Relaxed crystal structures

NiZr2N2 (I4/mmm), relaxed in r2SCAN:
{"group": "I4/mmm", "cell": {"a": 3.206, "c": 11.741}, "sites": [["Ni", "2a", 0, 0, 0], ["Zr", "4e", 0, 0, 0.3539], ["N", "4e", 0, 0, 0.1628]]}

ZrV2N (P4/nmm), relaxed in r2SCAN:
{"group": "P4/nmm", "origin": 2, "cell": {"a": 3.186, "c": 10.463}, "sites": [["Zr", "2c", 0.25, 0.25, 0.1147], ["V", "2c", 0.25, 0.25, 0.4319], ["V", "2c", 0.25, 0.25, 0.6957], ["N", "2c", 0.25, 0.25, 0.8967]]}

NaZr3N4 (Cmmm), relaxed in r2SCAN:
{"group": "Cmmm", "cell": {"a": 9.11, "b": 6.56, "c": 3.252}, "sites": [["Na", "2a", 0, 0, 0], ["Zr", "2b", 0.5, 0, 0], ["Zr", "4f", 0.25, 0.25, 0.5], ["N", "4g", 0.2567, 0, 0], ["N", "4j", 0, 0.2728, 0.5]]}
